Relaxed structures: P63mc ZnS(0001)B [4H polytype] on F-43m AlP(111)A

4 cells of ZnS(0001)B on 4 of AlP(111)A, with [2-1-10] along [10-1]; the film is strained by +1.8% and +1.8% in the plane and −1.0% along its normal. The learned potential PET-MAD placed the film on the substrate, for up to three pairs of terminations. DFT then relaxed up to 6 Å on each side of the interface, with the rest of the substrate held and the rest of the film rigid, and the same atoms of each slab alone.

The interface (28 Al, 28 P, 32 S and 32 Zn atoms), relaxed in r2SCAN+rVV10:
120
Lattice="7.7267 0 0 3.8633 6.6915 0 0 0 60.48" pbc="T T F"
P 3.901 2.259 7.084
P 7.685 2.257 7.083
P 5.793 5.533 7.082
Al 5.794 3.351 8.043
Al 0.399 0.234 8.076
Al 3.464 0.234 8.076
Al 1.93 2.893 8.076
P 5.795 3.35 10.421
P 9.658 3.374 10.394
P 7.748 6.683 10.396
P 11.57 6.683 10.393
Al 1.931 1.119 11.189
Al 5.796 1.139 11.182
Al 3.88 4.456 11.182
Al 7.71 4.455 11.182
P 1.932 1.115 13.555
P 5.795 1.115 13.555
P 3.863 4.461 13.555
P 7.727 4.461 13.555
Al 3.863 2.231 14.344
Al 7.727 2.231 14.344
Al 5.795 5.576 14.344
Al 9.658 5.576 14.344
P 3.863 2.231 16.71
P 7.727 2.231 16.71
P 5.795 5.576 16.71
P 9.658 5.576 16.71
Al 0 0 17.498
Al 3.863 0 17.498
Al 1.932 3.346 17.498
Al 5.795 3.346 17.498
P 0 0 19.864
P 3.863 0 19.864
P 1.932 3.346 19.864
P 5.795 3.346 19.864
Al 1.932 1.115 20.653
Al 5.795 1.115 20.653
Al 3.863 4.461 20.653
Al 7.727 4.461 20.653
P 1.934 1.115 23.023
P 5.795 1.115 23.023
P 3.865 4.459 23.023
P 7.728 4.46 23.005
Al 3.865 2.229 23.814
Al 7.728 2.237 23.801
Al 5.803 5.571 23.801
Al 9.653 5.571 23.801
P 3.866 2.228 26.196
P 7.729 2.233 26.164
P 5.802 5.571 26.164
P 9.657 5.572 26.164
Al 5.806 3.348 26.951
Al 9.653 3.348 26.951
Al 3.866 6.689 26.951
Al 7.73 6.68 26.951
S 3.868 0.008 29.243
S 1.945 3.338 29.243
S 5.791 3.338 29.243
P 3.868 6.689 29.236
Zn 1.865 1.071 29.99
Zn 5.871 1.071 29.99
Zn 3.868 4.541 29.99
Zn 7.732 4.458 29.989
S 1.949 1.117 32.327
S 5.792 1.117 32.327
S 3.871 4.445 32.327
S 7.734 4.457 32.308
Zn 3.871 6.687 33.048
Zn 3.871 0.002 33.061
Zn 1.945 3.338 33.061
Zn 5.797 3.338 33.061
S 1.94 3.34 35.388
S 5.803 3.34 35.388
S 3.871 6.686 35.388
S 7.735 6.686 35.388
Zn 3.872 2.225 36.132
Zn 7.735 2.225 36.132
Zn 5.804 5.571 36.132
Zn 9.667 5.571 36.132
S 3.872 2.225 38.467
S 7.735 2.225 38.467
S 5.803 5.571 38.467
S 9.667 5.571 38.467
Zn 1.94 3.34 39.208
Zn 5.803 3.34 39.208
Zn 3.871 6.686 39.208
Zn 7.735 6.686 39.208
S 1.938 3.342 41.537
S 5.802 3.342 41.537
S 3.87 6.688 41.537
S 7.733 6.688 41.537
Zn 1.938 1.111 42.279
Zn 5.801 1.111 42.279
Zn 3.87 4.457 42.279
Zn 7.733 4.457 42.279
S 1.938 1.112 44.616
S 5.801 1.112 44.616
S 3.869 4.457 44.616
S 7.733 4.457 44.616
Zn 1.938 3.343 45.358
Zn 5.801 3.343 45.358
Zn 3.87 6.689 45.358
Zn 7.733 6.689 45.358
S 1.948 3.367 47.68
S 5.759 3.375 47.657
S 7.797 6.646 47.731
S 11.569 6.662 47.686
Zn 7.723 2.229 48.271
Zn 3.84 2.204 48.397
Zn 5.797 5.622 48.408
Zn 9.73 5.521 48.669
S 7.656 2.298 50.533
S 3.812 2.214 50.746
Zn 5.742 3.366 50.837
S 5.796 5.633 50.777
S 9.817 5.493 51.072
Zn 7.848 6.637 51.109
Zn 9.5 3.135 51.808
Zn 0.345 0.399 51.854
S 1.442 1.586 53.418

The strained slab of P63mc ZnS(0001)B [4H polytype] alone (32 S and 32 Zn atoms), relaxed in r2SCAN+rVV10:
64
Lattice="7.7267 0 0 3.8633 6.6915 0 0 0 38.4" pbc="T T F"
S 5.842 3.364 7.054
S 9.629 3.365 7.054
S 7.735 6.644 7.054
Zn 7.735 4.458 7.924
Zn 2.362 1.356 7.959
Zn 5.382 1.355 7.959
Zn 3.872 3.97 7.959
S 1.938 1.106 10.231
S 5.81 1.105 10.23
S 3.874 4.458 10.232
S 7.738 4.454 10.273
Zn 5.82 3.346 10.983
Zn 9.656 3.346 10.983
Zn 3.874 6.684 10.972
Zn 7.738 6.669 10.983
S 1.947 3.331 13.31
S 5.81 3.331 13.31
S 3.879 6.677 13.31
S 7.742 6.677 13.31
Zn 3.879 2.216 14.054
Zn 7.743 2.216 14.054
Zn 5.811 5.562 14.054
Zn 9.674 5.562 14.054
S 3.879 2.216 16.389
S 7.742 2.216 16.389
S 5.811 5.562 16.389
S 9.674 5.562 16.389
Zn 1.947 3.331 17.13
Zn 5.81 3.331 17.13
Zn 3.879 6.676 17.13
Zn 7.742 6.676 17.13
S 1.946 3.333 19.459
S 5.809 3.333 19.459
S 3.877 6.679 19.459
S 7.741 6.679 19.459
Zn 1.945 1.102 20.201
Zn 5.809 1.102 20.201
Zn 3.877 4.448 20.201
Zn 7.74 4.448 20.201
S 1.945 1.103 22.538
S 5.808 1.103 22.538
S 3.877 4.449 22.538
S 7.74 4.449 22.538
Zn 1.945 3.334 23.279
Zn 5.809 3.334 23.279
Zn 3.877 6.68 23.279
Zn 7.74 6.68 23.279
S 1.955 3.357 25.602
S 5.766 3.366 25.579
S 3.849 6.653 25.607
S 7.805 6.637 25.652
Zn 7.73 2.22 26.193
Zn 3.847 2.195 26.318
Zn 5.804 5.613 26.33
Zn 9.737 5.512 26.591
S 7.664 2.289 28.455
S 3.819 2.205 28.668
S 5.803 5.623 28.698
Zn 5.749 3.357 28.759
S 9.824 5.484 28.994
Zn 7.856 6.628 29.03
Zn 9.507 3.126 29.73
Zn 0.352 0.39 29.776
S 1.45 1.577 31.339

The strained slab of P63mc ZnS(0001)B [4H polytype] alone (32 S and 32 Zn atoms), relaxed in r2SCAN+rVV10:
64
Lattice="7.7267 0 0 3.8633 6.6915 0 0 0 38.4" pbc="T T F"
S 5.835 3.353 7.074
S 9.625 3.353 7.073
S 7.73 6.636 7.073
Zn 7.73 4.448 7.928
Zn 2.357 1.346 7.979
Zn 5.376 1.345 7.98
Zn 3.866 3.959 7.98
S 1.918 1.089 10.242
S 5.815 1.089 10.242
S 3.866 4.464 10.243
S 7.73 4.444 10.274
Zn 3.866 2.213 11.013
Zn 7.73 2.236 10.991
Zn 5.818 5.548 10.991
Zn 9.642 5.548 10.991
S 3.868 2.21 13.329
S 7.731 2.21 13.329
S 5.799 5.556 13.329
S 9.663 5.556 13.329
Zn 1.936 1.095 14.07
Zn 5.799 1.095 14.07
Zn 3.867 4.441 14.07
Zn 7.731 4.441 14.07
S 1.934 1.093 16.399
S 5.798 1.093 16.399
S 3.866 4.439 16.399
S 7.729 4.439 16.399
Zn 1.934 3.324 17.141
Zn 5.797 3.324 17.141
Zn 3.866 6.67 17.141
Zn 7.729 6.67 17.141
S 1.934 3.323 19.478
S 5.797 3.323 19.478
S 3.865 6.669 19.478
S 7.729 6.669 19.478
Zn 1.934 1.092 20.22
Zn 5.797 1.092 20.22
Zn 3.866 4.438 20.22
Zn 7.729 4.438 20.22
S 1.936 1.095 22.548
S 5.799 1.095 22.548
S 3.867 4.441 22.548
S 7.731 4.441 22.548
Zn 3.868 2.21 23.292
Zn 7.731 2.21 23.292
Zn 5.8 5.555 23.292
Zn 9.663 5.555 23.292
S 3.912 2.143 25.63
S 5.787 5.546 25.599
S 9.626 5.622 25.629
S 7.731 2.207 25.654
Zn 3.824 4.413 26.184
Zn 1.942 1.076 26.338
Zn 7.717 4.45 26.339
Zn 5.856 1.123 26.604
S 3.762 4.385 28.446
S 1.91 1.036 28.69
S 7.672 4.455 28.694
Zn 9.601 3.289 28.791
S 5.923 1.171 29.024
Zn 3.945 0.031 29.078
Zn 5.607 3.668 29.744
Zn 4.013 6.359 29.744
S 5.182 5.234 31.318

The interface (28 Al, 28 P, 32 S and 32 Zn atoms), relaxed in r2SCAN+rVV10:
120
Lattice="7.7267 0 0 3.8633 6.6915 0 0 0 60.48" pbc="T T F"
Al 1.931 1.122 6.819
P 9.656 5.578 7.548
P 3.769 2.178 7.718
P 7.817 2.179 7.713
P 5.795 5.691 7.715
Al 5.792 3.353 8.237
Al 9.657 3.514 8.593
Al 7.87 6.611 8.594
Al 11.445 6.611 8.592
P 5.795 3.346 10.706
P 9.659 3.352 10.932
P 7.732 6.688 10.932
P 11.585 6.688 10.932
Al 1.932 1.115 11.656
Al 5.795 1.115 11.656
Al 3.863 4.461 11.656
Al 7.727 4.461 11.656
P 1.932 1.115 14.022
P 5.795 1.115 14.022
P 3.863 4.461 14.022
P 7.727 4.461 14.022
Al 3.863 2.231 14.81
Al 7.727 2.231 14.81
Al 5.795 5.576 14.81
Al 9.658 5.576 14.81
P 3.863 2.231 17.176
P 7.727 2.231 17.176
P 5.795 5.576 17.176
P 9.658 5.576 17.176
Al 0 0 17.965
Al 3.863 0 17.965
Al 1.932 3.346 17.965
Al 5.795 3.346 17.965
P 0 0 20.33
P 3.863 0 20.33
P 1.932 3.346 20.33
P 5.795 3.346 20.33
Al 1.932 1.115 21.119
Al 5.795 1.115 21.119
Al 3.863 4.461 21.119
Al 7.727 4.461 21.119
P 7.727 4.388 23.441
P 1.948 1.12 23.479
P 5.78 1.12 23.479
P 3.864 4.53 23.562
Al 3.864 2.258 24.248
Al 7.727 2.172 24.333
Al 5.887 5.595 24.28
Al 9.568 5.595 24.28
P 7.728 1.75 26.62
P 3.865 2.438 26.604
P 6.595 5.422 26.608
P 8.863 5.422 26.609
Al 6.026 3.19 27.257
Al 9.431 3.19 27.258
Al 3.865 0.407 27.86
S 3.866 6.421 29.365
S 1.899 3.078 29.584
S 5.832 3.078 29.584
Zn 3.866 1.581 30.079
Zn 7.729 1.864 30.273
Zn 5.449 5.187 30.355
Zn 10.009 5.187 30.355
S 3.865 1.873 32.47
S 7.729 1.893 32.608
S 5.803 5.247 32.617
S 9.655 5.247 32.617
Zn 1.953 2.981 33.307
Zn 5.778 2.981 33.307
Zn 3.866 6.374 33.336
Zn 7.729 6.399 33.322
S 1.934 3.001 35.647
S 5.797 3.001 35.647
S 3.865 6.347 35.647
S 7.729 6.347 35.647
Zn 1.934 0.77 36.391
Zn 5.798 0.77 36.391
Zn 3.866 4.116 36.391
Zn 7.729 4.116 36.391
S 1.934 0.77 38.726
S 5.797 0.77 38.726
S 3.866 4.116 38.726
S 7.729 4.116 38.726
Zn 1.934 3.002 39.467
Zn 5.797 3.002 39.467
Zn 3.865 6.348 39.467
Zn 7.729 6.348 39.467
S 1.932 2.999 41.796
S 5.796 2.999 41.796
S 3.864 6.345 41.796
S 7.727 6.345 41.796
Zn 3.864 1.885 42.538
Zn 7.727 1.885 42.538
Zn 5.795 5.23 42.538
Zn 9.659 5.23 42.538
S 3.863 1.884 44.875
S 7.726 1.884 44.875
S 5.795 5.23 44.875
S 9.658 5.23 44.875
Zn 1.932 2.999 45.616
Zn 5.795 2.999 45.616
Zn 3.864 6.344 45.616
Zn 7.727 6.344 45.616
S 1.942 2.975 47.939
S 5.753 2.967 47.916
S 7.699 6.371 47.944
S 3.928 6.387 47.989
Zn 7.717 4.113 48.53
Zn 5.791 0.72 48.667
Zn 3.834 4.138 48.655
Zn 1.997 0.82 48.928
S 7.65 4.043 50.792
S 5.79 0.709 51.035
S 3.806 4.128 51.005
Zn 5.736 2.975 51.096
S 2.084 0.849 51.331
Zn 3.979 6.396 51.367
Zn 9.494 3.206 52.067
Zn 8.065 5.943 52.113
S 9.163 4.756 53.676
